Relaxed structures: Pnma Nb2C(100) on Fm-3m TiN(100)

3 cells of Nb2C(100) on 5 of TiN(100), with [010] along [011]; the film is strained by +0.5% and −3.1% in the plane and +0.9% along its normal. The learned potential PET-MAD placed the film on the substrate, for up to three pairs of terminations. DFT then relaxed up to 6 Å on each side of the interface, with the rest of the substrate held and the rest of the film rigid, and the same atoms of each slab alone.

The interface (18 C, 30 N, 36 Nb and 30 Ti atoms), relaxed in r2SCAN+rVV10:
114
Lattice="2.9929 0 0 0 14.9645 0 0 0 40.96" pbc="T T F"
N 0.001 0 6.595
N 0.001 2.993 6.595
N 0.001 5.985 6.595
N 0.001 8.978 6.595
N 0.001 11.971 6.595
Ti 1.496 1.494 6.777
Ti 1.496 4.487 6.777
Ti 1.496 7.48 6.777
Ti 1.496 10.473 6.777
Ti 1.496 13.466 6.777
N 1.496 1.495 8.758
Ti 2.991 2.991 8.778
N 1.496 4.488 8.758
Ti 2.991 5.984 8.778
N 1.496 7.48 8.758
Ti 2.991 8.977 8.778
N 1.496 10.473 8.758
Ti 2.991 11.969 8.778
N 1.496 13.466 8.758
Ti 2.991 14.962 8.778
N 2.992 -0.001 10.888
Ti 1.494 1.496 10.858
N 2.992 2.992 10.888
Ti 1.494 4.489 10.858
N 2.992 5.984 10.888
Ti 1.494 7.482 10.858
N 2.992 8.977 10.888
Ti 1.494 10.475 10.858
N 2.992 11.97 10.888
Ti 1.494 13.468 10.858
N 1.495 1.484 12.987
Ti 2.991 2.987 13.007
N 1.495 4.488 12.957
Ti 2.991 5.976 13.004
N 1.495 7.484 13.001
Ti 2.991 8.989 13.002
N 1.495 10.465 12.972
Ti 2.991 11.966 12.999
N 1.495 13.476 12.965
Ti 2.991 14.96 12.969
Ti 1.495 4.481 15.043
N 2.991 11.988 15.022
Ti 1.495 1.405 15.141
N 2.991 2.955 15.068
N 2.991 5.983 15.107
Ti 1.495 10.461 15.075
Ti 1.495 13.533 15.066
N 2.991 14.956 15.101
Ti 1.495 7.499 15.177
N 2.991 8.992 15.175
Ti 2.991 11.967 16.97
Ti 2.991 3.005 17.051
Ti 2.991 5.864 17.141
N 1.495 4.439 17.178
N 1.495 7.468 17.221
N 1.495 1.45 17.29
Ti 2.991 9.078 17.321
N 1.495 10.592 17.326
N 1.495 13.452 17.265
Ti 2.991 14.878 17.869
Nb 1.495 12.381 19.241
Nb 1.495 2.263 19.312
Nb 1.495 7.38 19.294
C 2.991 8.707 19.949
C 2.991 13.706 19.948
C 2.991 3.618 20.005
Nb 1.495 4.9 20.8
Nb 1.495 9.915 20.849
Nb 1.495 14.931 20.842
Nb 2.991 12.436 21.915
Nb 2.991 2.441 21.979
Nb 2.991 7.436 21.95
C 1.495 1.129 22.798
C 1.495 6.12 22.755
C 1.495 11.129 22.768
Nb 2.992 4.853 23.63
Nb 2.992 9.85 23.634
Nb 2.992 14.819 23.651
Nb 1.493 2.311 24.67
Nb 1.493 7.299 24.67
Nb 1.493 12.287 24.67
C 0 1.039 25.538
C 0 6.027 25.538
C 0 11.015 25.538
Nb 1.498 4.748 26.417
Nb 1.498 9.736 26.417
Nb 1.498 14.725 26.417
Nb 0 2.254 27.444
Nb 0 7.242 27.444
Nb 0 12.23 27.444
C 1.496 3.53 28.326
C 1.496 8.518 28.326
C 1.496 13.506 28.326
Nb 2.991 4.798 29.194
Nb 2.991 9.787 29.194
Nb 2.991 14.775 29.194
Nb 1.496 2.324 30.211
Nb 1.496 7.312 30.211
Nb 1.496 12.3 30.211
C 2.99 3.597 31.055
C 2.99 8.586 31.055
C 2.99 13.574 31.055
Nb 1.494 4.894 31.892
Nb 1.494 9.882 31.892
Nb 1.494 14.87 31.892
Nb 0.004 2.449 32.991
Nb 0.004 7.438 32.991
Nb 0.004 12.426 32.991
C 1.5 1.168 33.859
C 1.5 6.157 33.859
C 1.5 11.145 33.859
Nb 0.003 4.868 34.45
Nb 0.003 9.856 34.45
Nb 0.003 14.844 34.45

The strained slab of Pnma Nb2C(100) alone (18 C and 36 Nb atoms), relaxed in r2SCAN+rVV10:
54
Lattice="2.9929 0 0 0 14.9645 0 0 0 28.8" pbc="T T F"
Nb 1.495 2.356 6.798
Nb 1.497 7.344 6.798
Nb 1.499 12.332 6.798
C 2.992 3.654 7.415
C 0.001 8.642 7.415
C 0.002 13.63 7.415
Nb 1.496 4.907 8.296
Nb 1.497 9.895 8.296
Nb 1.498 14.883 8.296
Nb 0 2.412 9.411
Nb 2.993 7.4 9.411
Nb 0 12.388 9.411
C 1.497 1.104 10.245
C 1.496 6.092 10.245
C 1.497 11.081 10.245
Nb 0 4.816 11.104
Nb 0.001 9.805 11.104
Nb 0.001 14.793 11.104
Nb 1.495 2.273 12.138
Nb 1.495 7.261 12.138
Nb 1.495 12.249 12.138
C 0.002 1.001 13.007
C 0.002 5.989 13.007
C 0.002 10.977 13.007
Nb 1.5 4.71 13.886
Nb 1.5 9.698 13.886
Nb 1.5 14.686 13.886
Nb 0.002 2.216 14.913
Nb 0.002 7.204 14.913
Nb 0.002 12.192 14.913
C 1.498 3.492 15.794
C 1.498 8.48 15.794
C 1.498 13.468 15.794
Nb 2.993 4.76 16.662
Nb 2.993 9.749 16.662
Nb 2.993 14.737 16.662
Nb 1.498 2.286 17.679
Nb 1.498 7.274 17.679
Nb 1.498 12.262 17.679
C 2.992 3.559 18.524
C 2.992 8.547 18.524
C 2.992 13.536 18.524
Nb 1.495 4.855 19.361
Nb 1.495 9.844 19.361
Nb 1.495 14.832 19.361
Nb 0.006 2.411 20.459
Nb 0.006 7.399 20.459
Nb 0.006 12.388 20.459
C 1.501 1.13 21.328
C 1.501 6.118 21.328
C 1.501 11.106 21.328
Nb 0.005 4.83 21.919
Nb 0.005 9.818 21.919
Nb 0.005 14.806 21.919

The interface (18 C, 30 N, 36 Nb and 30 Ti atoms), relaxed in r2SCAN+rVV10:
114
Lattice="2.9929 0 0 0 14.9645 0 0 0 40.96" pbc="T T F"
N 0.001 0 6.584
N 0.001 2.993 6.584
N 0.001 5.985 6.584
N 0.001 8.978 6.584
N 0.001 11.971 6.584
Ti 1.496 1.494 6.767
Ti 1.496 4.487 6.767
Ti 1.496 7.48 6.767
Ti 1.496 10.473 6.767
Ti 1.496 13.466 6.767
N 1.496 1.495 8.748
N 1.496 4.488 8.748
N 1.496 7.48 8.748
N 1.496 10.473 8.748
N 1.496 13.466 8.748
Ti 2.991 2.991 8.768
Ti 2.991 5.984 8.768
Ti 2.991 8.977 8.768
Ti 2.991 11.969 8.768
Ti 2.991 14.962 8.768
Ti 1.494 1.496 10.848
Ti 1.494 4.489 10.848
Ti 1.494 7.482 10.848
Ti 1.494 10.475 10.848
Ti 1.494 13.468 10.848
N 2.992 -0.001 10.877
N 2.992 2.992 10.877
N 2.992 5.984 10.877
N 2.992 8.977 10.877
N 2.992 11.97 10.877
N 1.495 10.473 12.948
Ti 2.991 0.011 12.993
N 1.495 1.486 12.96
Ti 2.991 2.989 12.989
N 1.495 4.498 12.952
Ti 2.991 5.98 12.959
N 1.495 7.469 12.976
Ti 2.991 8.971 12.999
Ti 2.991 11.965 12.994
N 1.494 13.472 12.989
N 2.991 3.012 15.007
Ti 1.495 4.557 15.05
Ti 1.495 10.462 15.036
Ti 1.495 1.483 15.064
N 2.991 5.978 15.095
Ti 1.495 7.39 15.124
N 2.991 8.94 15.059
N 2.991 11.969 15.092
N 2.991 0.018 15.172
Ti 1.494 13.493 15.167
Ti 2.991 2.999 16.953
Ti 2.991 8.996 17.041
Ti 2.991 11.853 17.118
N 1.495 10.433 17.175
N 1.494 13.448 17.205
Ti 2.991 0.106 17.326
N 1.495 1.616 17.308
N 1.495 4.472 17.256
N 1.495 7.433 17.285
Ti 2.991 5.891 17.855
Nb 1.495 3.354 19.233
Nb 1.495 8.238 19.305
Nb 1.494 13.362 19.289
C 2.991 4.684 19.947
C 2.992 9.574 20.011
C 2.991 14.676 19.959
Nb 1.495 5.919 20.822
Nb 1.495 10.854 20.814
Nb 1.494 0.921 20.878
Nb 2.991 3.484 21.911
Nb 2.991 8.439 21.977
Nb 2.991 13.434 21.958
C 1.495 4.784 22.762
C 1.495 9.783 22.754
C 1.494 14.775 22.763
Nb 2.991 1.086 23.636
Nb 2.991 6.064 23.622
Nb 2.992 11.059 23.619
Nb 1.494 3.578 24.666
Nb 1.494 8.566 24.666
Nb 1.494 13.554 24.666
C 2.991 2.303 25.549
C 2.991 7.292 25.549
C 2.991 12.28 25.549
Nb 1.497 1.034 26.417
Nb 1.497 6.022 26.417
Nb 1.497 11.01 26.417
Nb 2.99 3.514 27.42
Nb 2.99 8.502 27.42
Nb 2.99 13.49 27.42
C 1.497 2.242 28.288
C 1.497 7.23 28.288
C 1.497 12.218 28.288
Nb 0.002 0.963 29.168
Nb 0.002 5.951 29.168
Nb 0.002 10.939 29.168
Nb 1.496 3.458 30.198
Nb 1.496 8.446 30.198
Nb 1.496 13.434 30.198
C 2.992 4.729 31.074
C 2.992 9.717 31.074
C 2.992 14.705 31.074
Nb 1.496 1.075 31.872
Nb 1.496 6.063 31.872
Nb 1.496 11.052 31.872
Nb 0 3.599 32.964
Nb 0 8.587 32.964
Nb 0 13.575 32.964
C 1.497 4.858 33.84
C 1.497 9.846 33.84
C 1.497 14.835 33.84
Nb 0.001 1.165 34.444
Nb 0.001 6.153 34.444
Nb 0.001 11.141 34.444

The strained slab of Pnma Nb2C(100) alone (18 C and 36 Nb atoms), relaxed in r2SCAN+rVV10:
54
Lattice="2.9929 0 0 0 14.9645 0 0 0 28.8" pbc="T T F"
Nb 1.49 3.296 6.829
Nb 1.504 8.284 6.829
Nb 1.49 13.273 6.829
C 2.987 4.595 7.428
C 0.007 9.583 7.428
C 2.988 14.571 7.428
Nb 1.492 0.856 8.323
Nb 1.49 5.844 8.323
Nb 1.503 10.833 8.323
Nb 2.989 3.415 9.423
Nb 0.003 8.404 9.423
Nb 2.99 13.392 9.423
C 1.492 4.746 10.243
C 1.499 9.734 10.243
C 1.493 14.722 10.243
Nb 2.99 1.035 11.109
Nb 2.989 6.023 11.109
Nb 0.002 11.011 11.109
Nb 1.494 3.53 12.147
Nb 1.494 8.518 12.147
Nb 1.494 13.506 12.147
C 2.991 2.255 13.03
C 2.991 7.244 13.03
C 2.991 12.232 13.03
Nb 1.497 0.986 13.898
Nb 1.497 5.974 13.898
Nb 1.497 10.962 13.898
Nb 2.991 3.466 14.902
Nb 2.991 8.454 14.902
Nb 2.991 13.442 14.902
C 1.497 2.194 15.77
C 1.497 7.182 15.77
C 1.497 12.17 15.77
Nb 0.002 0.915 16.649
Nb 0.002 5.903 16.649
Nb 0.002 10.891 16.649
Nb 1.496 3.41 17.679
Nb 1.496 8.398 17.679
Nb 1.496 13.386 17.679
C 2.992 4.681 18.555
C 2.992 9.669 18.555
C 2.992 14.657 18.555
Nb 1.496 1.027 19.353
Nb 1.496 6.015 19.353
Nb 1.496 11.004 19.353
Nb 0.001 3.551 20.445
Nb 0.001 8.539 20.445
Nb 0.001 13.527 20.445
C 1.497 4.81 21.321
C 1.497 9.799 21.321
C 1.497 14.787 21.321
Nb 0.001 1.117 21.925
Nb 0.001 6.105 21.925
Nb 0.001 11.093 21.925
